Relaxed point defects in TaBO4 (I41/amd)

Each is one defect in a periodic cell, named by the atoms that it adds and removes. Nearby atoms may have rearranged, and its site needn't be the most stable one. Unless it was free, the lattice is the bulk crystal's, which may come from another functional.

One interstitial Au atom (AuB16O64Ta16, charge +3), loosely relaxed in r2SCAN:
97
Lattice="6.223 -6.223 5.4816 6.223 6.223 5.4816 -6.223 -6.223 5.4816" pbc="T T T"
Au 1.542 0.271 1.474
O 1.081 -1.804 2.479
O -1.14 -1.637 2.477
B -0.023 -1.636 3.441
Ta 3.229 1.603 3.493
O 3.092 -0.463 3.797
O 3.151 -2.707 3.88
O 0.012 -0.443 4.329
O -0.022 -2.688 4.428
Ta 0.031 -4.679 4.796
B 3.103 -1.549 4.816
O -1.933 -4.529 5.146
O 1.996 -4.683 5.227
O 4.205 -4.675 5.192
O -4.158 -4.53 5.199
O 2.006 1.537 5.168
O 4.237 1.549 5.229
O 1.993 -1.553 5.759
O 4.219 -1.521 5.758
B -2.941 -4.437 6.081
B 3.1 -4.66 6.188
Ta 0 -1.569 6.179
Ta 6.217 -1.538 6.169
B 3.087 1.547 6.173
Ta 6.093 4.487 6.163
O 6.105 -3.525 6.533
O -0.022 -5.786 6.58
O 0.021 -3.561 6.599
O 6.234 0.41 6.585
O 6.206 2.595 6.559
O 5.861 -5.748 6.66
O 3.134 -5.769 7.143
O -2.772 -5.746 7.096
O -3.027 -3.523 7.149
O 3.1 -3.545 7.132
O 3.089 0.447 7.125
O 3.082 2.668 7.113
B 0.025 -4.671 7.528
Ta 3.106 -1.547 7.547
Ta -2.998 -7.947 7.598
Ta 3.086 -7.763 7.559
B 5.955 -4.454 7.557
B 6.22 1.498 7.551
O 1.119 -7.769 7.946
O 7.335 -1.578 7.942
O -1.081 -7.822 7.959
O 5.106 -1.578 7.957
O -1.11 -1.54 7.971
O 1.113 -1.535 7.966
O 7.296 -4.578 8.373
O -1.079 -4.661 8.527
O 1.121 -4.689 8.496
O 5.12 1.532 8.48
O 7.34 1.536 8.494
O 5.041 -4.505 8.574
B 0.033 -7.788 8.907
Ta 3.07 -4.653 8.932
B 6.227 -1.574 8.906
B 0.009 -1.545 8.92
Ta 9.303 1.505 8.933
Ta 3.128 1.578 8.87
O 3.098 -8.873 9.301
O 3.113 -6.649 9.328
O 9.32 -2.671 9.334
O 9.324 -0.454 9.334
O 3.06 -2.647 9.351
O 3.152 -0.41 9.35
O 0.014 -8.893 9.852
O 0.005 -6.675 9.857
O -0.004 -2.701 9.863
O 6.273 -2.694 9.872
O 0.006 -0.459 9.937
O 6.21 -0.46 9.867
Ta -0.073 -10.859 10.206
B 3.111 -7.769 10.28
Ta 0.038 -4.724 10.274
Ta 6.2 -4.689 10.32
B 9.297 -1.56 10.283
B 3.165 -1.533 10.265
O 1.993 -4.68 10.714
O 4.214 -4.689 10.72
O 1.998 -7.789 11.24
O 4.226 -7.767 11.24
O 4.237 -1.626 11.246
O 10.412 -1.59 11.236
O 8.212 -1.54 11.243
O 2 -1.485 11.285
Ta 6.246 -1.56 11.63
B 3.114 -4.716 11.657
O 6.222 -5.789 12.055
O 6.238 -3.57 12.063
O 3.101 -5.8 12.619
O 3.107 -3.602 12.623
Ta 3.114 -7.756 13.017
B 6.232 -4.683 13.011
O 5.095 -4.675 13.962
O 7.319 -4.69 13.989

One interstitial Au atom (AuB16O64Ta16, charge +1), loosely relaxed in r2SCAN:
97
Lattice="6.223 -6.223 5.4816 6.223 6.223 5.4816 -6.223 -6.223 5.4816" pbc="T T T"
O 1.103 -1.555 2.444
O -1.127 -1.607 2.476
B -0.002 -1.576 3.426
Ta 3.143 1.545 3.534
O 3.087 -2.697 3.859
O 3.084 -0.48 3.855
O 0.022 -2.688 4.387
O -0.017 -0.465 4.374
Ta 0.037 -4.689 4.791
B 3.087 -1.57 4.825
O 1.98 -4.699 5.222
O -1.945 -4.623 5.219
O 4.169 -4.639 5.185
O 1.986 1.524 5.229
O 4.212 1.542 5.257
O 1.981 -1.571 5.775
O 4.199 -1.547 5.776
Au -4.338 -5.817 5.947
B 3.097 -4.663 6.175
Ta -0.004 -1.58 6.173
Ta 6.206 -1.578 6.171
B 3.088 1.531 6.206
Ta 6.131 4.608 6.173
B -2.524 -4.643 6.451
O 0.004 -5.796 6.607
O 5.927 -5.796 6.616
O 0.007 -3.579 6.594
O 6.167 -3.567 6.575
O 6.213 0.418 6.597
O 6.199 2.639 6.6
O 3.127 -5.784 7.126
O 3.095 -3.564 7.127
O 3.069 2.657 7.145
O -2.96 -3.582 7.196
O 3.085 0.436 7.156
O -2.59 -5.79 7.287
Ta 3.094 -7.758 7.55
B 6.14 -4.656 7.541
Ta 3.103 -1.561 7.547
Ta -3.074 -7.881 7.588
B 0.038 -4.675 7.57
B 6.187 1.522 7.556
O -1.13 -1.597 7.948
O 7.338 -1.587 7.946
O -1.105 -7.827 7.95
O 1.11 -7.807 7.974
O 1.096 -1.566 7.972
O 5.113 -1.571 7.952
O 7.35 -4.725 8.447
O 1.141 -4.683 8.514
O 5.1 -4.622 8.538
O 5.093 1.536 8.52
O 7.325 1.529 8.493
O -1.056 -4.617 8.585
B -0.018 -7.782 8.919
Ta 3.111 -4.679 8.912
B -0.032 -1.585 8.917
B 6.224 -1.578 8.91
Ta 9.302 1.511 8.922
Ta 3.054 1.611 8.901
O 3.203 -8.846 9.277
O 3.106 -6.655 9.335
O 3.152 -2.702 9.302
O 9.295 -2.684 9.342
O 3.14 -0.477 9.337
O 9.325 -0.466 9.333
O -0.118 -8.868 9.861
O -0.004 -6.667 9.872
O -0.011 -2.695 9.889
O 6.244 -2.687 9.869
O -0.113 -0.487 9.876
O 6.22 -0.464 9.875
Ta -0.089 -10.858 10.201
B 3.121 -7.778 10.283
Ta 0.028 -4.689 10.307
Ta 6.219 -4.691 10.268
B 3.18 -1.641 10.257
B 9.298 -1.58 10.288
O 1.849 -10.306 10.455
O 2.005 -4.67 10.711
O 4.221 -4.683 10.704
O 1.999 -7.796 11.237
O 4.219 -7.795 11.246
O 2.027 -1.743 11.237
O 4.239 -1.614 11.25
O 8.203 -1.553 11.25
O 10.405 -1.617 11.252
B 3.119 -4.7 11.654
Ta 6.235 -1.58 11.656
O 6.169 -5.815 12.03
O 6.217 -3.585 12.045
O 3.1 -5.81 12.611
O 3.117 -3.598 12.638
Ta 3.105 -7.778 13.022
B 6.187 -4.713 12.977
O 7.28 -4.756 13.919
O 5.062 -4.684 13.938

One interstitial Au atom (AuB16O64Ta16, charge -3), loosely relaxed in r2SCAN:
97
Lattice="6.223 -6.223 5.4816 6.223 6.223 5.4816 -6.223 -6.223 5.4816" pbc="T T T"
O 1.132 -1.59 2.476
O -1.051 -2.165 2.579
B 0.017 -1.72 3.428
Ta 3.177 1.528 3.435
O 3.138 -2.678 3.819
O 3.111 -0.463 3.831
O -0.027 -0.488 4.347
O 0.135 -2.71 4.468
Ta 0.005 -4.684 4.79
B 3.116 -1.575 4.79
O -4.153 -4.624 5.146
O 1.981 -4.556 5.112
O -1.965 -4.657 5.199
O 4.203 -4.714 5.231
O 2.033 1.518 5.223
O 4.247 1.513 5.211
O 4.229 -1.58 5.749
O 2.012 -1.552 5.761
B -3.078 -4.666 6.148
Ta 6.22 -1.514 6.145
B 2.971 -4.671 6.152
Ta 0.002 -1.553 6.167
B 3.135 1.512 6.173
Ta 6.238 4.599 6.199
O 6.694 -5.601 6.541
O 6.343 -3.456 6.523
O 6.293 2.598 6.534
O -0.038 -5.761 6.57
O 0.012 -3.554 6.598
O 6.243 0.42 6.576
O 2.531 -5.74 7.003
O -3.077 -5.782 7.111
O -3.078 -3.569 7.108
O 3.101 -3.558 7.105
O 3.141 0.396 7.121
O 3.122 2.592 7.134
Ta -3.106 -7.794 7.507
Ta 3.093 -7.823 7.531
Au 4.821 -6.097 7.523
B 0 -4.658 7.538
B 6.485 -4.44 7.525
B 6.256 1.529 7.526
Ta 3.121 -1.574 7.554
O -1.135 -7.773 7.94
O 1.06 -7.791 7.928
O -1.115 -1.55 7.95
O 1.104 -1.527 7.959
O 5.133 -1.543 7.951
O 7.345 -1.545 7.954
O -1.111 -4.672 8.486
O 1.068 -4.622 8.528
O 7.455 -4.567 8.54
O 5.304 -4.231 8.525
O 5.152 1.492 8.491
O 7.36 1.543 8.465
B -0.019 -7.778 8.888
Ta 3.073 -4.679 8.865
B -0.009 -1.544 8.928
B 6.248 -1.546 8.914
Ta 3.15 1.545 8.885
Ta 9.363 1.535 8.894
O 3.044 -8.928 9.32
O 9.313 -2.701 9.274
O 3.128 -2.65 9.31
O 9.333 -0.477 9.338
O 3.132 -0.442 9.321
O 2.91 -6.716 9.356
O -0.013 -8.881 9.838
O -0.002 -2.673 9.848
O -0.019 -6.668 9.85
O 6.291 -2.621 9.915
O -0.035 -0.442 9.904
O 6.257 -0.431 9.863
Ta 0.055 -10.876 10.259
B 3.054 -7.804 10.257
Ta 0.034 -4.661 10.271
Ta 6.258 -4.636 10.281
B 3.13 -1.562 10.271
B 9.335 -1.641 10.286
O 4.25 -4.724 10.645
O 2.019 -4.695 10.693
O 4.216 -7.808 11.206
O 10.421 -1.796 11.186
O 2.041 -1.564 11.232
O 4.25 -1.56 11.223
O 8.209 -1.645 11.223
O 1.99 -7.821 11.267
B 3.147 -4.7 11.617
Ta 6.237 -1.542 11.656
O 6.223 -5.792 12.05
O 6.215 -3.577 12.059
O 3.141 -5.806 12.594
O 3.161 -3.587 12.585
Ta 3.115 -7.798 13.01
B 6.226 -4.688 13.013
O 5.122 -4.691 13.974
O 7.339 -4.701 13.966

One interstitial Au atom (AuB16O64Ta16, charge -2, atomic moments summing to 0.8 μB), loosely relaxed in r2SCAN:
97
Lattice="6.223 -6.223 5.4816 6.223 6.223 5.4816 -6.223 -6.223 5.4816" pbc="T T T"
O 1.135 -1.592 2.475
O -1.053 -2.166 2.576
B 0.015 -1.719 3.43
Ta 3.171 1.528 3.437
O 3.136 -2.679 3.822
O 3.111 -0.462 3.831
O -0.035 -0.491 4.347
O 0.134 -2.711 4.468
Ta 0.006 -4.685 4.796
B 3.115 -1.575 4.792
O -4.153 -4.605 5.13
O 1.985 -4.563 5.125
O -1.963 -4.656 5.198
O 4.211 -4.702 5.229
O 2.021 1.519 5.212
O 4.243 1.518 5.209
O 4.231 -1.578 5.749
O 2.011 -1.552 5.762
B -3.077 -4.664 6.142
Ta 6.22 -1.517 6.147
B 2.982 -4.659 6.16
Ta 0.002 -1.552 6.167
B 3.123 1.518 6.167
Ta 6.233 4.588 6.198
O 6.769 -5.61 6.516
O 6.334 -3.472 6.528
O 6.285 2.594 6.536
O -0.03 -5.766 6.574
O 0.008 -3.553 6.6
O 6.24 0.415 6.575
O 2.576 -5.732 7.026
O -3.076 -5.784 7.106
O -3.091 -3.571 7.108
O 3.102 -3.545 7.111
O 3.136 0.4 7.117
O 3.112 2.599 7.129
B 6.582 -4.492 7.444
Ta -3.102 -7.795 7.512
Ta 3.117 -7.808 7.53
Au 4.878 -6.071 7.49
B 0 -4.657 7.54
B 6.252 1.525 7.528
Ta 3.117 -1.569 7.556
O -1.131 -7.772 7.941
O 1.071 -7.79 7.93
O 7.343 -1.546 7.949
O -1.119 -1.554 7.952
O 1.104 -1.522 7.959
O 5.128 -1.544 7.955
O -1.119 -4.674 8.485
O 1.065 -4.621 8.528
O 7.435 -4.572 8.537
O 5.147 1.486 8.492
O 7.357 1.541 8.471
O 5.222 -4.246 8.584
B -0.012 -7.778 8.887
Ta 3.083 -4.676 8.888
B -0.012 -1.545 8.927
B 6.247 -1.548 8.916
Ta 9.355 1.533 8.901
Ta 3.152 1.554 8.878
O 3.052 -8.926 9.314
O 2.957 -6.713 9.35
O 9.304 -2.703 9.274
O 3.112 -2.645 9.315
O 9.337 -0.475 9.341
O 3.124 -0.435 9.323
O -0.014 -8.888 9.838
O -0.002 -2.675 9.847
O -0.014 -6.667 9.851
O 6.301 -2.622 9.913
O -0.035 -0.439 9.9
O 6.256 -0.433 9.866
Ta 0.055 -10.877 10.234
B 3.064 -7.805 10.258
Ta 0.024 -4.665 10.267
Ta 6.23 -4.635 10.277
B 3.124 -1.558 10.274
B 9.333 -1.641 10.285
O 2.007 -4.697 10.698
O 4.233 -4.725 10.68
O 4.217 -7.813 11.214
O 10.423 -1.805 11.184
O 2.034 -1.569 11.239
O 4.248 -1.563 11.224
O 8.212 -1.629 11.229
O 1.988 -7.817 11.258
B 3.13 -4.702 11.634
Ta 6.244 -1.545 11.66
O 6.215 -5.794 12.047
O 6.205 -3.572 12.057
O 3.12 -5.809 12.606
O 3.145 -3.583 12.596
Ta 3.114 -7.798 13.012
B 6.218 -4.689 13.001
O 5.115 -4.691 13.969
O 7.333 -4.7 13.956

One interstitial Au atom (AuB16O64Ta16, atomic moments summing to 0.9 μB), loosely relaxed in r2SCAN:
97
Lattice="6.223 -6.223 5.4816 6.223 6.223 5.4816 -6.223 -6.223 5.4816" pbc="T T T"
O 0.681 0.529 0.95
O -1.075 -2.006 2.537
O 1.132 -1.595 2.474
B 0.031 -1.682 3.442
Ta 3.16 1.532 3.44
O 3.133 -2.679 3.84
O 3.118 -0.457 3.832
O -0.043 -0.473 4.342
O 0.104 -2.709 4.443
Ta 0.013 -4.691 4.799
B 3.116 -1.57 4.797
O -4.141 -4.576 5.103
O -1.951 -4.662 5.196
O 4.238 -4.68 5.24
O 1.992 -4.601 5.169
O 1.987 1.521 5.192
O 4.223 1.534 5.214
O 4.233 -1.578 5.754
O 2.004 -1.543 5.757
B -3.055 -4.662 6.131
B 3.024 -4.626 6.171
Ta 0 -1.565 6.165
Ta 6.219 -1.534 6.158
B 3.084 1.527 6.157
Ta 6.26 4.558 6.163
O 6.38 -3.534 6.53
O 6.259 2.601 6.549
O 0.013 -5.782 6.58
O 0.001 -3.56 6.593
O 6.218 0.41 6.582
O -3.071 -5.785 7.098
O 2.768 -5.739 7.091
O -3.115 -3.573 7.107
O 3.075 -3.537 7.131
O 3.119 0.416 7.112
O 3.082 2.627 7.118
B 6.89 -4.57 7.252
Au 5.042 -5.992 7.422
Ta -3.096 -7.795 7.531
Ta 3.103 -7.809 7.529
B -0.001 -4.662 7.536
Ta 3.106 -1.566 7.547
B 6.244 1.521 7.537
O -1.117 -7.778 7.94
O 1.097 -7.8 7.94
O -1.126 -1.566 7.945
O 7.335 -1.565 7.946
O 5.113 -1.589 7.952
O 1.098 -1.528 7.951
O -1.125 -4.685 8.482
O 1.07 -4.631 8.523
O 7.392 -4.606 8.507
O 5.134 1.531 8.487
O 7.346 1.532 8.489
O 4.968 -4.326 8.693
B -0.006 -7.786 8.891
B -0.021 -1.558 8.908
B 6.23 -1.571 8.908
Ta 9.338 1.537 8.927
Ta 3.157 1.559 8.871
Ta 3.051 -4.65 8.98
O 3.078 -8.899 9.304
O 3.074 -6.676 9.331
O 3.044 -2.654 9.334
O 9.316 -2.7 9.292
O 9.339 -0.469 9.345
O 3.125 -0.437 9.325
O -0.015 -8.894 9.842
O -0.011 -2.692 9.842
O -0.006 -6.671 9.851
O 6.272 -2.66 9.89
O -0.036 -0.458 9.881
O 6.231 -0.449 9.859
Ta 0.059 -10.886 10.181
B 3.096 -7.794 10.27
Ta -0.015 -4.686 10.267
Ta 6.17 -4.647 10.282
B 3.114 -1.559 10.281
B 9.33 -1.614 10.279
O 1.969 -4.688 10.725
O 4.185 -4.714 10.775
O 1.99 -7.784 11.236
O 4.219 -7.806 11.227
O 10.424 -1.716 11.217
O 2.027 -1.594 11.243
O 4.241 -1.58 11.226
O 8.21 -1.603 11.229
Ta 6.236 -1.554 11.647
B 3.084 -4.696 11.695
O 6.203 -5.797 12.038
O 6.199 -3.571 12.05
O 3.074 -5.807 12.639
O 3.101 -3.576 12.634
Ta 3.107 -7.794 13.019
B 6.209 -4.691 12.985
O 7.331 -4.696 13.935
O 5.104 -4.695 13.957

One interstitial Au atom (AuB16O64Ta16, charge +2, atomic moments summing to 0.9 μB), loosely relaxed in r2SCAN:
97
Lattice="6.223 -6.223 5.4816 6.223 6.223 5.4816 -6.223 -6.223 5.4816" pbc="T T T"
O 1.104 -1.55 2.437
O -1.132 -1.59 2.481
B 0.003 -1.565 3.429
Ta 3.128 1.55 3.527
O 3.087 -0.48 3.849
O 3.096 -2.702 3.87
O 0.02 -2.681 4.386
O -0.003 -0.458 4.379
Ta 0.035 -4.682 4.796
B 3.09 -1.564 4.828
O 1.977 -4.695 5.222
O 4.168 -4.656 5.195
O -1.963 -4.619 5.22
O 1.987 1.526 5.231
O 4.212 1.533 5.253
Au -4.341 -5.996 5.744
O 1.985 -1.568 5.777
O 4.202 -1.544 5.776
B 3.086 -4.666 6.179
Ta -0.009 -1.571 6.175
Ta 6.213 -1.563 6.185
B 3.091 1.53 6.2
Ta 6.104 4.576 6.183
B -2.514 -4.599 6.459
O -0.004 -5.792 6.601
O 6.048 -5.776 6.59
O -0.002 -3.574 6.595
O 6.153 -3.548 6.582
O 6.214 0.423 6.598
O 6.19 2.636 6.602
O 3.121 -5.787 7.126
O 3.093 -3.566 7.124
O 3.081 2.665 7.135
O -2.699 -5.77 7.231
O -2.961 -3.56 7.196
O 3.082 0.442 7.167
B 6.178 -4.634 7.547
Ta 3.1 -1.569 7.54
Ta -3.067 -7.897 7.609
Ta 3.082 -7.754 7.556
B 0.032 -4.677 7.567
B 6.188 1.519 7.556
O -1.13 -1.587 7.949
O -1.108 -7.8 7.96
O 1.107 -7.795 7.972
O 1.101 -1.566 7.982
O 5.104 -1.552 7.957
O 7.335 -1.581 7.955
O 7.365 -4.699 8.447
O 1.136 -4.679 8.512
O 5.111 -4.653 8.522
O 5.089 1.538 8.519
O 7.321 1.533 8.495
O -1.074 -4.647 8.569
B -0.013 -7.764 8.919
Ta 3.116 -4.694 8.913
B -0.036 -1.586 8.915
B 6.219 -1.572 8.914
Ta 9.292 1.504 8.915
Ta 3.076 1.631 8.884
O 3.16 -8.86 9.289
O 3.1 -6.663 9.336
O 3.184 -2.718 9.291
O 9.302 -2.679 9.346
O 9.321 -0.461 9.337
O 3.155 -0.485 9.373
O -0.096 -8.862 9.86
O 0.004 -6.664 9.878
O -0.029 -2.697 9.887
O 6.235 -2.685 9.868
O -0.12 -0.48 9.877
O 6.215 -0.459 9.88
Ta -0.126 -10.815 10.197
B 3.112 -7.777 10.292
Ta 0.024 -4.695 10.298
Ta 6.215 -4.687 10.272
B 3.233 -1.698 10.254
B 9.293 -1.577 10.288
O 1.855 -10.384 10.544
O 2.004 -4.665 10.708
O 4.223 -4.688 10.704
O 1.996 -7.8 11.244
O 4.218 -7.791 11.242
O 2.037 -1.806 11.244
O 4.247 -1.639 11.264
O 8.202 -1.554 11.251
O 10.401 -1.596 11.257
B 3.117 -4.701 11.651
Ta 6.237 -1.576 11.655
O 6.185 -5.805 12.043
O 6.22 -3.576 12.05
O 3.097 -5.808 12.611
O 3.115 -3.6 12.644
Ta 3.105 -7.767 13.025
B 6.195 -4.698 12.983
O 5.059 -4.668 13.941
O 7.286 -4.719 13.945

One interstitial Au atom (AuB16O64Ta16, charge +4, atomic moments summing to 0.9 μB), loosely relaxed in r2SCAN:
97
Lattice="6.223 -6.223 5.4816 6.223 6.223 5.4816 -6.223 -6.223 5.4816" pbc="T T T"
Au 1.557 0.221 1.408
O -1.149 -1.639 2.477
O 1.087 -1.638 2.476
B -0.068 -1.58 3.46
Ta 3.237 1.602 3.502
O 3.104 -0.462 3.794
O 3.141 -2.707 3.877
O -0.026 -0.422 4.348
O 0.007 -2.67 4.396
Ta 0.031 -4.674 4.791
B 3.101 -1.544 4.817
O -1.94 -4.522 5.142
O 1.989 -4.684 5.225
O 4.192 -4.682 5.188
O 2.004 1.534 5.165
O 4.242 1.562 5.236
O -4.184 -4.577 5.313
O 1.991 -1.544 5.756
O 4.218 -1.525 5.755
B -2.899 -4.435 6.115
Ta 6.041 4.484 6.122
B 3.088 -4.665 6.191
Ta 0.001 -1.565 6.181
Ta 6.214 -1.538 6.178
B 3.086 1.548 6.172
O 6.083 -3.533 6.532
O -0.024 -5.786 6.577
O 5.866 -5.768 6.635
O 0.016 -3.559 6.591
O 6.229 0.418 6.583
O 6.234 2.616 6.572
O -2.758 -5.764 7.093
O 3.135 -5.777 7.142
O 3.099 -3.551 7.133
O 3.091 0.447 7.125
O 3.076 2.667 7.116
O -2.986 -3.527 7.169
B 0.029 -4.67 7.525
Ta 3.105 -1.554 7.54
B 6.217 1.502 7.547
Ta -2.937 -7.957 7.611
Ta 3.074 -7.769 7.568
B 5.964 -4.466 7.555
O 7.332 -1.58 7.94
O -1.062 -7.824 7.969
O 1.125 -7.764 7.951
O 5.102 -1.575 7.96
O -1.112 -1.535 7.966
O 1.114 -1.536 7.963
O 7.319 -4.63 8.313
O -1.075 -4.676 8.528
O 1.124 -4.688 8.495
O 5.114 1.54 8.474
O 7.335 1.538 8.492
O 5.056 -4.52 8.574
B 0.055 -7.788 8.921
Ta 3.077 -4.661 8.929
B 6.226 -1.573 8.903
B 0.007 -1.543 8.907
Ta 9.289 1.499 8.929
Ta 3.13 1.565 8.862
O 3.065 -8.899 9.321
O 3.117 -6.664 9.33
O 9.304 -2.673 9.333
O 9.314 -0.454 9.331
O 3.064 -2.649 9.35
O 3.154 -0.407 9.356
O 0.026 -8.895 9.86
O 0.014 -6.677 9.862
O -0.015 -2.703 9.851
O 6.284 -2.698 9.865
O -0.002 -0.46 9.927
O 6.21 -0.458 9.865
Ta -0.109 -10.849 10.205
B 3.107 -7.779 10.289
Ta 0.045 -4.727 10.275
Ta 6.199 -4.678 10.334
B 9.276 -1.562 10.272
B 3.185 -1.537 10.256
O 1.996 -4.684 10.71
O 4.217 -4.679 10.724
O 4.228 -7.781 11.239
O 4.248 -1.637 11.242
O 10.394 -1.597 11.225
O 8.206 -1.538 11.243
O 1.999 -7.794 11.251
O 2 -1.492 11.277
Ta 6.259 -1.555 11.623
B 3.113 -4.715 11.655
O 6.228 -5.781 12.066
O 6.247 -3.563 12.072
O 3.104 -5.798 12.617
O 3.088 -3.596 12.621
Ta 3.114 -7.757 13.017
B 6.238 -4.679 13.02
O 5.088 -4.661 13.959
O 7.321 -4.69 14.015
